Relaxed surfaces of Pt2LiAl (P4/mmm)

Miller indices refer to the conventional cell with roughly a = 4.0 Å, c = 3.4 Å. A slab's termination, or an adsorbate's site, needn't be the most stable one. Unless it was free, the lattice is the bulk crystal's, which may come from another functional.

A (001) slab (10 Al, 10 Li and 20 Pt atoms), relaxed in r2SCAN:
40
Lattice="5.7402 0 0 0 5.7402 0 0 0 30.5133" pbc="T T F"
Li 0 0 7.119
Al 2.87 0 7.489
Pt 1.407 1.495 8.76
Pt 4.333 1.495 8.76
Pt 1.407 4.245 8.76
Pt 4.333 4.245 8.76
Li 0 0 10.331
Al 2.87 0 10.287
Al 0 2.87 10.435
Li 2.87 2.87 10.394
Pt 1.447 1.418 12.002
Pt 4.293 1.418 12.002
Pt 1.447 4.323 12.002
Pt 4.293 4.323 12.002
Li 0 0 13.63
Al 2.87 0 13.646
Al 0 2.87 13.608
Li 2.87 2.87 13.625
Pt 1.435 1.435 15.257
Pt 4.305 1.435 15.257
Pt 1.435 4.305 15.257
Pt 4.305 4.305 15.257
Li 0 0 16.888
Al 2.87 0 16.905
Al 0 2.87 16.868
Li 2.87 2.87 16.883
Pt 1.423 1.452 18.511
Pt 4.317 1.452 18.511
Pt 1.423 4.288 18.511
Pt 4.317 4.288 18.511
Li 0 0 20.119
Al 2.87 0 20.078
Al 0 2.87 20.226
Li 2.87 2.87 20.182
Pt 1.463 1.375 21.753
Pt 4.277 1.375 21.753
Pt 1.463 4.365 21.753
Pt 4.277 4.365 21.753
Al 0 2.87 23.024
Li 2.87 2.87 23.394

A (112) slab (16 Al, 16 Li and 32 Pt atoms), relaxed in r2SCAN:
64
Lattice="5.7402 0 0 0 13.2013 0 0 0 25.5554" pbc="T T F"
Li 2.87 10.934 7
Al 0 11.129 7.398
Li 0 1.879 7.955
Pt 1.456 6.074 7.967
Pt 4.284 6.074 7.967
Pt 1.502 12.921 8.041
Pt 4.238 12.921 8.041
Li 0 8.169 8.308
Al 2.87 1.784 8.524
Al 2.87 8.024 8.591
Pt 1.472 10.147 9.142
Pt 4.268 10.147 9.142
Pt 1.422 3.673 9.275
Pt 4.318 3.673 9.275
Li 2.87 5.721 10.033
Al 0 5.774 9.962
Al 0 12.298 9.96
Li 2.87 12.266 10.014
Pt 1.409 1.181 10.617
Pt 4.331 1.181 10.617
Pt 1.426 7.796 10.739
Pt 4.315 7.796 10.739
Al 2.87 3.242 11.313
Li 0 3.255 11.342
Li 0 9.843 11.318
Al 2.87 9.837 11.365
Pt 1.437 5.287 12.129
Pt 4.304 5.287 12.129
Pt 1.424 11.861 12.064
Pt 4.317 11.861 12.064
Al 0 0.735 12.732
Li 2.87 0.722 12.706
Al 0 7.309 12.824
Li 2.87 7.322 12.85
Pt 1.437 2.757 13.427
Pt 4.304 2.757 13.427
Pt 1.424 9.384 13.491
Pt 4.317 9.384 13.491
Li 0 4.789 14.213
Al 2.87 4.801 14.243
Li 0 11.402 14.237
Al 2.87 11.408 14.19
Pt 1.426 0.248 14.816
Pt 4.315 0.248 14.816
Pt 1.409 6.863 14.938
Pt 4.331 6.863 14.938
Li 2.87 2.323 15.523
Li 2.87 8.979 15.541
Al 0 2.27 15.593
Al 0 8.948 15.595
Pt 1.422 4.37 16.281
Pt 4.318 4.37 16.281
Pt 1.472 11.098 16.413
Pt 4.268 11.098 16.413
Al 2.87 0.02 16.964
Al 2.87 6.259 17.031
Li 0 13.076 17.247
Pt 1.502 8.324 17.514
Pt 4.238 8.324 17.514
Pt 1.456 1.97 17.588
Pt 4.284 1.97 17.588
Li 0 6.165 17.6
Al 0 10.116 18.158
Li 2.87 10.311 18.555

A (101) slab (12 Al, 12 Li and 24 Pt atoms), relaxed in r2SCAN:
48
Lattice="5.2052 0 0 0 8.1178 0 0 0 29.4664" pbc="T T F"
Li 3.168 0 6.851
Pt 0.55 0 7.443
Al 1.589 2.032 8.393
Al 1.589 6.086 8.393
Pt 4.156 1.989 8.455
Pt 4.156 6.129 8.455
Li 0.003 4.059 9.537
Pt 2.594 4.059 9.566
Pt 2.588 0 9.693
Li 5.2 0 9.773
Al 3.64 2.037 10.913
Pt 1.037 2.055 10.943
Pt 1.037 6.062 10.943
Al 3.64 6.081 10.913
Li 2.043 0 12.196
Pt 4.647 0 12.219
Li 2.075 4.059 12.171
Pt 4.665 4.059 12.175
Al 0.463 2.029 13.471
Pt 3.068 2.032 13.46
Al 0.463 6.089 13.471
Pt 3.068 6.085 13.46
Pt 1.478 0 14.743
Li 4.074 0 14.75
Pt 1.477 4.059 14.723
Li 4.086 4.059 14.716
Al 2.492 2.03 15.996
Pt 5.092 2.027 16.006
Al 2.492 6.088 15.996
Pt 5.092 6.091 16.006
Pt 3.514 4.059 17.248
Li 0.88 0 17.296
Pt 3.495 0 17.291
Li 0.913 4.059 17.27
Pt 1.918 2.004 18.524
Pt 1.918 6.114 18.524
Al 4.52 2.022 18.553
Al 4.52 6.096 18.553
Li 2.96 4.059 19.694
Pt 0.367 4.059 19.773
Pt 0.362 0 19.9
Li 2.952 0 19.93
Pt 4.004 2.07 21.011
Pt 4.004 6.048 21.011
Al 1.366 2.027 21.074
Al 1.366 6.091 21.074
Pt 2.405 4.059 22.023
Li 4.992 4.059 22.616
